Relaxed structures: I-42d AgGaSe2(101) on Cmce Ba2PdF6(100)

2 cells of AgGaSe2(101) on 2 of Ba2PdF6(100), with [010] along [001]; the film is strained by +2.6% and −1.6% in the plane and −0.8% along its normal. The learned potential PET-MAD placed the film on the substrate, for up to three pairs of terminations. DFT then relaxed up to 6 Å on each side of the interface, with the rest of the substrate held and the rest of the film rigid, and the same atoms of each slab alone.

The interface (20 Ag, 24 Ba, 72 F, 20 Ga, 12 Pd and 40 Se atoms), relaxed in r2SCAN+rVV10:
188
Lattice="6.1398 0 0 0 12.2819 0 0 0 64" pbc="T T F"
F 1.495 1.486 6.59
F 4.655 4.646 6.595
F 1.495 7.627 6.59
F 4.655 10.786 6.595
Ba 0.005 3.067 7.813
Ba 3.072 6.137 7.812
Ba 0.005 9.208 7.813
Ba 3.072 12.278 7.812
F 5.14 1 9.159
F 2.086 2.078 9.216
F 4.071 4.059 9.223
F 1.003 5.145 9.153
F 5.14 7.141 9.159
F 2.086 8.219 9.216
F 4.071 10.2 9.223
F 1.003 11.286 9.153
Pd 0.001 0 10.568
Pd 3.074 3.068 10.597
Pd 0.001 6.141 10.568
Pd 3.074 9.209 10.597
F 5.154 0.982 11.982
F 2.084 2.089 11.982
F 4.056 4.052 11.982
F 0.986 5.159 11.982
F 5.154 7.123 11.982
F 2.084 8.23 11.982
F 4.056 10.193 11.982
F 0.986 11.3 11.982
Ba 3.07 0 13.312
Ba 0 3.071 13.312
Ba 3.07 6.141 13.312
Ba 0 9.211 13.312
F 1.535 1.502 14.841
F 4.605 1.568 14.841
F 1.535 4.573 14.841
F 4.605 4.639 14.841
F 1.535 7.643 14.841
F 4.605 7.709 14.841
F 1.535 10.714 14.841
F 4.605 10.78 14.841
Ba 0 0 16.371
Ba 3.07 3.071 16.371
Ba 0 6.141 16.371
Ba 3.07 9.211 16.371
F 4.056 0.982 17.7
F 0.986 2.089 17.7
F 5.154 4.052 17.7
F 2.084 5.159 17.7
F 4.056 7.123 17.7
F 0.986 8.23 17.7
F 5.154 10.193 17.7
F 2.084 11.3 17.7
Pd 3.07 0 19.104
Pd 0 3.071 19.104
Pd 3.07 6.141 19.104
Pd 0 9.211 19.104
F 4.056 0.982 20.507
F 0.986 2.089 20.507
F 5.154 4.052 20.507
F 2.084 5.159 20.507
F 4.056 7.123 20.507
F 0.986 8.23 20.507
F 5.154 10.193 20.507
F 2.084 11.3 20.507
Ba 0 0 21.837
Ba 3.07 3.071 21.837
Ba 0 6.141 21.837
Ba 3.07 9.211 21.837
F 1.535 1.502 23.366
F 4.605 1.568 23.366
F 1.535 4.573 23.366
F 4.605 4.639 23.366
F 1.535 7.643 23.366
F 4.605 7.709 23.366
F 1.535 10.714 23.366
F 4.605 10.78 23.366
Ba 3.07 0 24.896
Ba 0 3.071 24.896
Ba 3.07 6.141 24.896
Ba 0 9.211 24.896
F 2.402 2.381 25.878
F 5.306 0.844 26.068
F 3.966 10.107 26.238
F 0.955 5.234 26.252
F 5.091 7.184 26.307
F 2.015 8.141 26.328
F 1.119 11.178 26.268
F 4.291 4.301 26.41
Pd 3.126 3.17 27.533
Pd 0.036 12.181 27.562
Pd 6.098 6.182 27.689
Pd 2.992 9.18 27.693
F 2.009 1.964 28.608
F 5.015 0.93 28.782
F 3.954 10.276 29.03
F 0.982 11.235 29.012
F 1.016 5.216 29.076
F 3.798 3.986 29.226
F 5.06 7.039 29.175
F 2.042 8.213 29.167
Ba 6.133 2.976 29.937
Ba 5.987 9.265 30.301
Ba 3.068 0.156 30.367
Ba 2.957 6.12 30.52
F 0.92 1.056 31.07
F 3.981 8.336 31.734
F 4.905 11.045 31.808
F 1.49 3.68 31.903
Se 1.779 10.684 32.606
Se 5.012 4.98 32.754
Se 4.936 1.387 33.447
Ga 0.39 3.223 33.417
Ga 3.156 8.904 33.382
Ga 5.835 11.446 33.517
Se 1.787 6.977 33.584
Ga 3.295 5.268 34.432
Se 4.786 9.736 34.88
Se 1.974 3.39 35.134
Ag 0.338 7.831 35.614
Ag 3.438 1.063 35.756
Se 1.234 12.02 36.111
Se 4.641 6.028 36.271
Ag 0.203 4.175 36.962
Ag 3.174 10.549 36.994
Se 4.86 2.127 37.724
Se 1.79 8.268 37.724
Ga 0.26 0.33 38.222
Ga 3.33 6.47 38.222
Se 1.992 4.571 38.869
Se 5.062 10.712 38.869
Ga 3.332 2.672 39.519
Ga 0.262 8.812 39.519
Se 1.793 0.874 40.013
Se 4.863 7.015 40.013
Ag 0.265 5.029 40.817
Ag 3.335 11.17 40.817
Se 4.657 3.159 41.474
Se 1.587 9.3 41.474
Ag 0.271 1.291 42.129
Ag 3.341 7.432 42.129
Se 1.79 5.448 42.932
Se 4.86 11.589 42.932
Ga 3.33 3.65 43.43
Ga 0.26 9.791 43.43
Se 1.992 1.75 44.077
Se 5.062 7.891 44.077
Ga 0.262 5.992 44.727
Ga 3.332 12.133 44.727
Se 4.863 4.194 45.221
Se 1.793 10.335 45.221
Ag 0.265 2.208 46.025
Ag 3.335 8.349 46.025
Se 4.657 0.339 46.682
Se 1.587 6.48 46.682
Ag 3.341 4.612 47.337
Ag 0.271 10.753 47.337
Se 1.79 2.627 48.141
Se 4.86 8.768 48.141
Ga 3.33 0.829 48.638
Ga 0.26 6.97 48.638
Se 5.062 5.071 49.285
Se 1.992 11.212 49.285
Ga 0.262 3.171 49.935
Ga 3.332 9.312 49.935
Se 4.863 1.373 50.429
Se 1.793 7.514 50.429
Ag 3.335 5.528 51.233
Ag 0.265 11.669 51.233
Se 1.587 3.659 51.891
Se 4.657 9.8 51.891
Ag 3.341 1.791 52.545
Ag 0.271 7.932 52.545
Se 4.859 5.948 53.344
Se 1.789 12.089 53.344
Ga 0.256 4.164 53.835
Ga 3.326 10.305 53.835
Se 5.096 2.22 54.481
Se 2.026 8.361 54.481
Ga 0.346 0.365 55.23
Ga 3.416 6.506 55.23
Se 1.919 4.577 55.564
Se 4.989 10.718 55.564
Ag 3.015 2.19 56.015
Ag 6.085 8.331 56.015
Ag 0.07 5.611 56.841
Ag 3.14 11.752 56.841
Se 1.211 0.893 57.37
Se 4.281 7.034 57.37

The strained slab of I-42d AgGaSe2(101) alone (20 Ag, 20 Ga and 40 Se atoms), relaxed in r2SCAN+rVV10:
80
Lattice="6.1398 0 0 0 12.2819 0 0 0 38.4" pbc="T T F"
Se 4.956 5.002 6.82
Se 1.885 11.139 6.819
Se 4.989 1.144 7.647
Se 1.917 7.284 7.646
Ga 6.03 3.249 7.891
Ga 2.96 9.387 7.892
Ga 3.315 5.511 8.47
Ga 0.245 11.651 8.471
Se 1.923 3.549 9.057
Se 4.99 9.694 9.062
Ag 3.475 1.456 9.778
Ag 0.399 7.602 9.777
Se 4.614 5.94 10.482
Se 1.541 12.085 10.481
Ag 0.284 4.085 11.067
Ag 3.347 10.23 11.07
Se 4.848 2.104 11.935
Se 1.778 8.245 11.935
Ga 0.248 0.306 12.432
Ga 3.318 6.447 12.432
Se 1.98 4.547 13.08
Se 5.05 10.688 13.08
Ga 3.32 2.648 13.729
Ga 0.25 8.789 13.729
Se 1.781 0.85 14.224
Se 4.851 6.991 14.224
Ag 0.253 5.005 15.028
Ag 3.323 11.146 15.028
Se 4.645 3.135 15.685
Se 1.575 9.276 15.685
Ag 0.259 1.267 16.34
Ag 3.329 7.408 16.34
Se 1.778 5.424 17.143
Se 4.848 11.565 17.143
Ga 3.318 3.626 17.64
Ga 0.248 9.767 17.64
Se 1.98 1.727 18.288
Se 5.05 7.868 18.288
Ga 0.25 5.968 18.937
Ga 3.32 12.109 18.937
Se 4.851 4.17 19.432
Se 1.781 10.311 19.432
Ag 0.253 2.184 20.236
Ag 3.323 8.325 20.236
Se 4.645 0.315 20.893
Se 1.575 6.456 20.893
Ag 3.329 4.588 21.548
Ag 0.259 10.729 21.548
Se 1.778 2.603 22.351
Se 4.848 8.744 22.351
Ga 3.318 0.805 22.849
Ga 0.248 6.946 22.849
Se 5.05 5.047 23.496
Se 1.98 11.188 23.496
Ga 0.25 3.148 24.145
Ga 3.32 9.289 24.145
Se 4.851 1.35 24.64
Se 1.781 7.49 24.64
Ag 3.323 5.505 25.444
Ag 0.253 11.646 25.444
Se 1.575 3.635 26.101
Se 4.645 9.776 26.101
Ag 3.329 1.767 26.756
Ag 0.259 7.908 26.756
Se 4.847 5.924 27.554
Se 1.777 12.065 27.554
Ga 0.244 4.14 28.046
Ga 3.314 10.281 28.046
Se 5.084 2.197 28.692
Se 2.014 8.338 28.692
Ga 0.334 0.341 29.441
Ga 3.404 6.482 29.441
Se 1.907 4.553 29.774
Se 4.977 10.694 29.774
Ag 3.003 2.167 30.225
Ag 6.072 8.307 30.225
Ag 0.058 5.587 31.051
Ag 3.128 11.728 31.051
Se 1.199 0.87 31.581
Se 4.269 7.011 31.581

The interface (20 Ag, 24 Ba, 72 F, 20 Ga, 12 Pd and 40 Se atoms), relaxed in r2SCAN+rVV10:
188
Lattice="6.1398 0 0 0 12.2819 0 0 0 64.8" pbc="T T F"
F 1.495 1.486 6.9
F 4.655 4.646 6.904
F 1.495 7.627 6.9
F 4.655 10.786 6.904
Ba 0.005 3.067 8.123
Ba 3.072 6.137 8.122
Ba 0.005 9.208 8.123
Ba 3.072 12.278 8.122
F 5.14 1 9.469
F 2.086 2.078 9.526
F 4.071 4.059 9.533
F 1.003 5.145 9.463
F 5.14 7.141 9.469
F 2.086 8.219 9.526
F 4.071 10.2 9.533
F 1.003 11.286 9.463
Pd 0.001 0 10.877
Pd 3.074 3.068 10.907
Pd 0.001 6.141 10.877
Pd 3.074 9.209 10.907
F 5.154 0.982 12.292
F 2.084 2.089 12.292
F 4.056 4.052 12.292
F 0.986 5.159 12.292
F 5.154 7.123 12.292
F 2.084 8.23 12.292
F 4.056 10.193 12.292
F 0.986 11.3 12.292
Ba 3.07 0 13.622
Ba 0 3.071 13.622
Ba 3.07 6.141 13.622
Ba 0 9.211 13.622
F 1.535 1.502 15.151
F 4.605 1.568 15.151
F 1.535 4.573 15.151
F 4.605 4.639 15.151
F 1.535 7.643 15.151
F 4.605 7.709 15.151
F 1.535 10.714 15.151
F 4.605 10.78 15.151
Ba 0 0 16.68
Ba 3.07 3.071 16.68
Ba 0 6.141 16.68
Ba 3.07 9.211 16.68
F 4.056 0.982 18.01
F 0.986 2.089 18.01
F 5.154 4.052 18.01
F 2.084 5.159 18.01
F 4.056 7.123 18.01
F 0.986 8.23 18.01
F 5.154 10.193 18.01
F 2.084 11.3 18.01
Pd 3.07 0 19.414
Pd 0 3.071 19.414
Pd 3.07 6.141 19.414
Pd 0 9.211 19.414
F 4.056 0.982 20.817
F 0.986 2.089 20.817
F 5.154 4.052 20.817
F 2.084 5.159 20.817
F 4.056 7.123 20.817
F 0.986 8.23 20.817
F 5.154 10.193 20.817
F 2.084 11.3 20.817
Ba 0 0 22.147
Ba 3.07 3.071 22.147
Ba 0 6.141 22.147
Ba 3.07 9.211 22.147
F 1.535 1.502 23.676
F 4.605 1.568 23.676
F 1.535 4.573 23.676
F 4.605 4.639 23.676
F 1.535 7.643 23.676
F 4.605 7.709 23.676
F 1.535 10.714 23.676
F 4.605 10.78 23.676
Ba 3.07 0 25.206
Ba 0 3.071 25.206
Ba 3.07 6.141 25.206
Ba 0 9.211 25.206
F 2.348 2.353 26.16
F 5.252 0.896 26.544
F 0.894 5.3 26.482
F 4.024 10.187 26.524
F 4.28 4.268 26.619
F 5.051 7.233 26.615
F 2.068 8.213 26.606
F 1.038 11.235 26.652
Pd 3.139 3.16 27.765
Pd 6.1 6.238 27.95
Pd 3.068 9.239 27.98
Pd 0.056 12.26 28.013
F 1.938 1.994 28.821
F 1.081 5.223 29.235
F 4.026 4.035 29.285
F 4.048 10.291 29.331
F 5.222 1.089 29.351
F 5.088 7.156 29.406
F 2.147 8.294 29.457
F 1.024 11.341 29.504
Ba 3.1 0.282 30.536
Ba 0.092 3.231 30.504
Ba 6.114 9.168 30.732
Ba 3.053 6.045 30.769
F 2.609 2.779 31.299
F 4.873 11.254 31.739
F 0.96 7.084 31.802
F 5.061 4.915 31.881
Se 0.39 1.302 33.27
Se 3.855 8.203 33.259
Ag 2.48 2.671 33.666
Ag 5.722 6.375 33.674
Ag 4.444 10.691 33.914
Ag 2.126 12.228 34.687
Se 0.952 9.879 34.84
Se 4.213 3.999 34.876
Ga 5.632 2.086 35.319
Ga 2.626 8.138 35.262
Se 1.206 6.215 35.754
Se 4.335 0.088 36.025
Ga 2.533 4.367 36.583
Ga 5.589 10.319 36.658
Se 1.003 2.565 37.147
Se 4.037 8.576 37.196
Ag 5.727 6.584 37.809
Ag 2.508 0.518 37.886
Se 3.811 4.841 38.576
Se 0.742 10.982 38.576
Ag 5.565 2.973 39.23
Ag 2.495 9.114 39.23
Se 4.014 0.989 40.034
Se 0.944 7.13 40.034
Ga 2.484 5.332 40.532
Ga 5.554 11.473 40.532
Se 1.147 3.432 41.179
Se 4.216 9.573 41.179
Ga 2.486 1.533 41.828
Ga 5.556 7.674 41.828
Se 4.017 5.876 42.323
Se 0.948 12.017 42.323
Ag 5.559 3.89 43.127
Ag 2.489 10.031 43.127
Se 3.811 2.021 43.784
Se 0.742 8.162 43.784
Ag 5.565 0.153 44.439
Ag 2.495 6.293 44.439
Se 0.944 4.309 45.242
Se 4.014 10.45 45.242
Ga 2.484 2.511 45.739
Ga 5.554 8.652 45.739
Se 1.147 0.612 46.387
Se 4.216 6.753 46.387
Ga 5.556 4.853 47.036
Ga 2.486 10.994 47.036
Se 4.017 3.055 47.531
Se 0.948 9.196 47.531
Ag 5.559 1.069 48.335
Ag 2.489 7.21 48.335
Se 0.742 5.341 48.992
Se 3.811 11.482 48.992
Ag 2.495 3.473 49.647
Ag 5.565 9.614 49.647
Se 0.944 1.488 50.45
Se 4.014 7.629 50.45
Ga 5.554 5.831 50.948
Ga 2.484 11.972 50.948
Se 4.216 3.932 51.595
Se 1.147 10.073 51.595
Ga 5.556 2.033 52.244
Ga 2.486 8.174 52.244
Se 4.017 0.235 52.739
Se 0.948 6.376 52.739
Ag 2.51 4.39 53.601
Ag 5.58 10.531 53.601
Se 0.718 2.524 54.193
Se 3.788 8.665 54.193
Ag 2.639 0.855 54.907
Ag 5.709 6.996 54.907
Se 4.157 4.911 55.615
Se 1.087 11.052 55.615
Ga 5.558 2.959 56.203
Ga 2.488 9.1 56.203
Ga 2.129 5.224 56.785
Ga 5.199 11.365 56.785
Se 4.163 1.186 57.03
Se 1.093 7.327 57.03
Se 1.052 3.476 57.86
Se 4.122 9.617 57.86

The strained slab of I-42d AgGaSe2(101) alone (20 Ag, 20 Ga and 40 Se atoms), relaxed in r2SCAN+rVV10:
80
Lattice="6.1398 0 0 0 12.2819 0 0 0 38.4" pbc="T T F"
Se 0.342 1.487 6.815
Se 3.412 7.628 6.814
Ag 2.273 2.901 7.356
Ag 5.344 9.041 7.356
Ag 2.137 0.172 8.162
Ag 5.208 6.313 8.16
Se 4.125 3.926 8.634
Se 1.055 10.067 8.634
Ga 5.621 2 8.962
Ga 2.552 8.139 8.961
Se 4.229 0.132 9.681
Se 1.159 6.272 9.681
Ga 2.454 4.336 10.358
Ga 5.524 10.477 10.357
Se 0.918 2.549 10.856
Se 3.988 8.691 10.857
Ag 2.496 0.555 11.614
Ag 5.567 6.695 11.614
Se 3.771 4.875 12.302
Se 0.701 11.016 12.302
Ag 5.525 3.007 12.956
Ag 2.455 9.148 12.956
Se 3.974 1.022 13.76
Se 0.904 7.163 13.76
Ga 2.444 5.365 14.257
Ga 5.514 11.506 14.257
Se 1.106 3.466 14.905
Se 4.176 9.607 14.905
Ga 2.446 1.567 15.554
Ga 5.516 7.707 15.554
Se 3.977 5.91 16.049
Se 0.907 12.051 16.049
Ag 5.519 3.924 16.852
Ag 2.449 10.065 16.852
Se 3.771 2.054 17.51
Se 0.701 8.195 17.51
Ag 5.525 0.186 18.165
Ag 2.455 6.327 18.165
Se 0.904 4.343 18.968
Se 3.974 10.484 18.968
Ga 2.444 2.545 19.465
Ga 5.514 8.686 19.465
Se 1.106 0.645 20.113
Se 4.176 6.786 20.113
Ga 5.516 4.887 20.762
Ga 2.446 11.028 20.762
Se 3.977 3.089 21.256
Se 0.907 9.23 21.256
Ag 5.519 1.103 22.061
Ag 2.449 7.244 22.061
Se 0.701 5.375 22.718
Se 3.771 11.515 22.718
Ag 2.455 3.507 23.373
Ag 5.525 9.648 23.373
Se 0.904 1.522 24.176
Se 3.974 7.663 24.176
Ga 5.514 5.865 24.674
Ga 2.444 12.006 24.674
Se 4.176 3.966 25.321
Se 1.106 10.107 25.321
Ga 5.516 2.066 25.97
Ga 2.446 8.207 25.97
Se 3.977 0.268 26.465
Se 0.907 6.409 26.465
Ag 2.47 4.424 27.327
Ag 5.54 10.565 27.327
Se 0.677 2.558 27.919
Se 3.747 8.699 27.919
Ag 2.599 0.889 28.633
Ag 5.669 7.03 28.633
Se 4.117 4.944 29.34
Se 1.047 11.085 29.34
Ga 5.517 2.993 29.929
Ga 2.448 9.134 29.929
Ga 2.089 5.258 30.511
Ga 5.159 11.399 30.511
Se 4.123 1.22 30.756
Se 1.053 7.361 30.756
Se 1.011 3.509 31.586
Se 4.081 9.65 31.586
